Relaxed structures from a DFT study of TiN (Fm-3m); in shear on (110) along [001]

They can include metastable forms, forms that only their symmetry keeps from distorting, and reference structures, such as a clean host or a free molecule. Many lattices were held, and may come from another functional.

The crystal (TiN), relaxed in r2SCAN with its shear strain held at 1.4% and its other strains free:
{"group": "C2/m", "cell": {"a": 5.148, "b": 2.992, "c": 2.992, "beta": 124.73}, "sites": [["N", "2d", 0, 0.5, 0.5], ["Ti", "2a", 0, 0, 0]]}

The crystal (TiN), relaxed in r2SCAN with its shear strain held at 3.5% and its other strains free:
{"group": "C2/m", "cell": {"a": 5.097, "b": 2.992, "c": 2.993, "beta": 123.93}, "sites": [["N", "2d", 0, 0.5, 0.5], ["Ti", "2a", 0, 0, 0]]}

The crystal (TiN), relaxed in r2SCAN with its shear strain held at 7% and its other strains free:
{"group": "C2/m", "cell": {"a": 5.011, "b": 2.995, "c": 2.996, "beta": 122.6}, "sites": [["N", "2d", 0, 0.5, 0.5], ["Ti", "2a", 0, 0, 0]]}

The crystal (TiN), relaxed in r2SCAN with its shear strain held at 10.5% and its other strains free:
{"group": "C2/m", "cell": {"a": 4.926, "b": 2.998, "c": 3.003, "beta": 121.31}, "sites": [["N", "2d", 0, 0.5, 0.5], ["Ti", "2a", 0, 0, 0]]}

The crystal (TiN), relaxed in r2SCAN with its shear strain held at 14% and its other strains free:
{"group": "C2/m", "cell": {"a": 4.84, "b": 3.003, "c": 3.012, "beta": 120.05}, "sites": [["N", "2d", 0, 0.5, 0.5], ["Ti", "2a", 0, 0, 0]]}

The crystal (TiN), relaxed in r2SCAN with its shear strain held at 17.5% and its other strains free:
{"group": "C2/m", "cell": {"a": 4.755, "b": 3.007, "c": 3.026, "beta": 118.85}, "sites": [["N", "2d", 0, 0.5, 0.5], ["Ti", "2a", 0, 0, 0]]}

The crystal (TiN), relaxed in r2SCAN with its shear strain held at 21% and its other strains free:
{"group": "C2/m", "cell": {"a": 4.671, "b": 3.013, "c": 3.044, "beta": 117.7}, "sites": [["N", "2d", 0, 0.5, 0.5], ["Ti", "2a", 0, 0, 0]]}

The crystal (TiN), relaxed in r2SCAN with its shear strain held at 24.5% and its other strains free:
{"group": "C2/m", "cell": {"a": 4.583, "b": 3.025, "c": 3.062, "beta": 116.58}, "sites": [["N", "2d", 0, 0.5, 0.5], ["Ti", "2a", 0, 0, 0]]}

The crystal (TiN), relaxed in r2SCAN with its shear strain held at 28% and its other strains free:
{"group": "C2/m", "cell": {"a": 4.493, "b": 3.043, "c": 3.084, "beta": 115.58}, "sites": [["N", "2d", 0, 0.5, 0.5], ["Ti", "2a", 0, 0, 0]]}

The crystal (TiN), relaxed in r2SCAN with its shear strain held at 31.5% and its other strains free:
{"group": "C2/m", "cell": {"a": 4.4, "b": 3.066, "c": 3.111, "beta": 114.73}, "sites": [["N", "2d", 0, 0.5, 0.5], ["Ti", "2a", 0, 0, 0]]}

The crystal (TiN), relaxed in r2SCAN with its shear strain held at 35% and its other strains free:
{"group": "C2/m", "cell": {"a": 4.303, "b": 3.103, "c": 3.144, "beta": 114.1}, "sites": [["N", "2d", 0, 0.5, 0.5], ["Ti", "2a", 0, 0, 0]]}

The crystal (TiN), relaxed in r2SCAN with its shear strain held at 42% and its other strains free:
{"group": "C2/m", "cell": {"a": 4.131, "b": 3.226, "c": 3.306, "beta": 115.4}, "sites": [["N", "2d", 0, 0.5, 0.5], ["Ti", "2a", 0, 0, 0]]}

The crystal (TiN), relaxed in r2SCAN with its shear strain held at 45.5% and its other strains free:
{"group": "C2/m", "cell": {"a": 4.092, "b": 3.26, "c": 3.422, "beta": 116.66}, "sites": [["N", "2d", 0, 0.5, 0.5], ["Ti", "2a", 0, 0, 0]]}

The crystal (TiN), relaxed in r2SCAN with its shear strain held at 38.5% and its other strains free:
{"group": "C2/m", "cell": {"a": 4.203, "b": 3.159, "c": 3.2, "beta": 114.15}, "sites": [["N", "2d", 0, 0.5, 0.5], ["Ti", "2a", 0, 0, 0]]}

The crystal (TiN), relaxed in PBEsol with its shear strain held at 1.4% and its other strains free:
{"group": "C2/m", "cell": {"a": 5.115, "b": 2.972, "c": 2.973, "beta": 124.73}, "sites": [["N", "2d", 0, 0.5, 0.5], ["Ti", "2a", 0, 0, 0]]}

The crystal (TiN), relaxed in PBEsol with its shear strain held at 3.5% and its other strains free:
{"group": "C2/m", "cell": {"a": 5.064, "b": 2.973, "c": 2.974, "beta": 123.93}, "sites": [["N", "2d", 0, 0.5, 0.5], ["Ti", "2a", 0, 0, 0]]}

The crystal (TiN), relaxed in PBEsol with its shear strain held at 7% and its other strains free:
{"group": "C2/m", "cell": {"a": 4.979, "b": 2.975, "c": 2.977, "beta": 122.6}, "sites": [["N", "2d", 0, 0.5, 0.5], ["Ti", "2a", 0, 0, 0]]}

The crystal (TiN), relaxed in PBEsol with its shear strain held at 10.5% and its other strains free:
{"group": "C2/m", "cell": {"a": 4.895, "b": 2.978, "c": 2.983, "beta": 121.3}, "sites": [["N", "2d", 0, 0.5, 0.5], ["Ti", "2a", 0, 0, 0]]}

The crystal (TiN), relaxed in PBEsol with its shear strain held at 14% and its other strains free:
{"group": "C2/m", "cell": {"a": 4.81, "b": 2.983, "c": 2.992, "beta": 120.03}, "sites": [["N", "2d", 0, 0.5, 0.5], ["Ti", "2a", 0, 0, 0]]}

The crystal (TiN), relaxed in PBEsol with its shear strain held at 17.5% and its other strains free:
{"group": "C2/m", "cell": {"a": 4.727, "b": 2.986, "c": 3.006, "beta": 118.82}, "sites": [["N", "2d", 0, 0.5, 0.5], ["Ti", "2a", 0, 0, 0]]}

The crystal (TiN), relaxed in PBEsol with its shear strain held at 21% and its other strains free:
{"group": "C2/m", "cell": {"a": 4.645, "b": 2.99, "c": 3.023, "beta": 117.64}, "sites": [["N", "2d", 0, 0.5, 0.5], ["Ti", "2a", 0, 0, 0]]}

The crystal (TiN), relaxed in PBEsol with its shear strain held at 24.5% and its other strains free:
{"group": "C2/m", "cell": {"a": 4.559, "b": 3.001, "c": 3.04, "beta": 116.49}, "sites": [["N", "2d", 0, 0.5, 0.5], ["Ti", "2a", 0, 0, 0]]}

The crystal (TiN), relaxed in PBEsol with its shear strain held at 28% and its other strains free:
{"group": "C2/m", "cell": {"a": 4.472, "b": 3.016, "c": 3.061, "beta": 115.42}, "sites": [["N", "2d", 0, 0.5, 0.5], ["Ti", "2a", 0, 0, 0]]}

The crystal (TiN), relaxed in PBEsol with its shear strain held at 31.5% and its other strains free:
{"group": "C2/m", "cell": {"a": 4.383, "b": 3.035, "c": 3.086, "beta": 114.46}, "sites": [["N", "2d", 0, 0.5, 0.5], ["Ti", "2a", 0, 0, 0]]}

The crystal (TiN), relaxed in PBEsol with its shear strain held at 35% and its other strains free:
{"group": "C2/m", "cell": {"a": 4.291, "b": 3.061, "c": 3.111, "beta": 113.55}, "sites": [["N", "2d", 0, 0.5, 0.5], ["Ti", "2a", 0, 0, 0]]}

The crystal (TiN), relaxed in PBEsol with its shear strain held at 38.5% and its other strains free:
{"group": "C2/m", "cell": {"a": 4.193, "b": 3.1, "c": 3.133, "beta": 112.65}, "sites": [["N", "2d", 0, 0.5, 0.5], ["Ti", "2a", 0, 0, 0]]}

The crystal (TiN), relaxed in PBEsol with its shear strain held at 45.5% and its other strains free:
{"group": "C2/m", "cell": {"a": 3.979, "b": 3.228, "c": 3.174, "beta": 110.97}, "sites": [["N", "2d", 0, 0.5, 0.5], ["Ti", "2a", 0, 0, 0]]}

The crystal (TiN), relaxed in PBEsol with its shear strain held at 42% and its other strains free:
{"group": "C2/m", "cell": {"a": 4.09, "b": 3.157, "c": 3.158, "beta": 111.89}, "sites": [["N", "2d", 0, 0.5, 0.5], ["Ti", "2a", 0, 0, 0]]}

The crystal (TiN), relaxed in RPBE with its shear strain held at 1.4% and its other strains free:
{"group": "C2/m", "cell": {"a": 5.198, "b": 3.021, "c": 3.021, "beta": 124.73}, "sites": [["N", "2d", 0, 0.5, 0.5], ["Ti", "2a", 0, 0, 0]]}

The crystal (TiN), relaxed in RPBE with its shear strain held at 3.5% and its other strains free:
{"group": "C2/m", "cell": {"a": 5.147, "b": 3.021, "c": 3.023, "beta": 123.94}, "sites": [["N", "2d", 0, 0.5, 0.5], ["Ti", "2a", 0, 0, 0]]}

The crystal (TiN), relaxed in RPBE with its shear strain held at 7% and its other strains free:
{"group": "C2/m", "cell": {"a": 5.061, "b": 3.024, "c": 3.026, "beta": 122.61}, "sites": [["N", "2d", 0, 0.5, 0.5], ["Ti", "2a", 0, 0, 0]]}

The crystal (TiN), relaxed in RPBE with its shear strain held at 10.5% and its other strains free:
{"group": "C2/m", "cell": {"a": 4.975, "b": 3.027, "c": 3.033, "beta": 121.32}, "sites": [["N", "2d", 0, 0.5, 0.5], ["Ti", "2a", 0, 0, 0]]}

The crystal (TiN), relaxed in RPBE with its shear strain held at 14% and its other strains free:
{"group": "C2/m", "cell": {"a": 4.889, "b": 3.032, "c": 3.043, "beta": 120.06}, "sites": [["N", "2d", 0, 0.5, 0.5], ["Ti", "2a", 0, 0, 0]]}

The crystal (TiN), relaxed in RPBE with its shear strain held at 17.5% and its other strains free:
{"group": "C2/m", "cell": {"a": 4.804, "b": 3.036, "c": 3.058, "beta": 118.87}, "sites": [["N", "2d", 0, 0.5, 0.5], ["Ti", "2a", 0, 0, 0]]}

The crystal (TiN), relaxed in RPBE with its shear strain held at 21% and its other strains free:
{"group": "C2/m", "cell": {"a": 4.72, "b": 3.042, "c": 3.077, "beta": 117.74}, "sites": [["N", "2d", 0, 0.5, 0.5], ["Ti", "2a", 0, 0, 0]]}

The crystal (TiN), relaxed in RPBE with its shear strain held at 24.5% and its other strains free:
{"group": "C2/m", "cell": {"a": 4.632, "b": 3.054, "c": 3.097, "beta": 116.65}, "sites": [["N", "2d", 0, 0.5, 0.5], ["Ti", "2a", 0, 0, 0]]}

The crystal (TiN), relaxed in RPBE with its shear strain held at 28% and its other strains free:
{"group": "C2/m", "cell": {"a": 4.542, "b": 3.072, "c": 3.121, "beta": 115.69}, "sites": [["N", "2d", 0, 0.5, 0.5], ["Ti", "2a", 0, 0, 0]]}

The crystal (TiN), relaxed in RPBE with its shear strain held at 31.5% and its other strains free:
{"group": "C2/m", "cell": {"a": 4.449, "b": 3.098, "c": 3.153, "beta": 114.93}, "sites": [["N", "2d", 0, 0.5, 0.5], ["Ti", "2a", 0, 0, 0]]}

The crystal (TiN), relaxed in RPBE with its shear strain held at 35% and its other strains free:
{"group": "C2/m", "cell": {"a": 4.35, "b": 3.138, "c": 3.197, "beta": 114.59}, "sites": [["N", "2d", 0, 0.5, 0.5], ["Ti", "2a", 0, 0, 0]]}

The crystal (TiN), relaxed in RPBE with its shear strain held at 42% and its other strains free:
{"group": "C2/m", "cell": {"a": 4.201, "b": 3.261, "c": 3.39, "beta": 116.47}, "sites": [["N", "2d", 0, 0.5, 0.5], ["Ti", "2a", 0, 0, 0]]}

The crystal (TiN), relaxed in RPBE with its shear strain held at 38.5% and its other strains free:
{"group": "C2/m", "cell": {"a": 4.26, "b": 3.196, "c": 3.268, "beta": 114.96}, "sites": [["N", "2d", 0, 0.5, 0.5], ["Ti", "2a", 0, 0, 0]]}
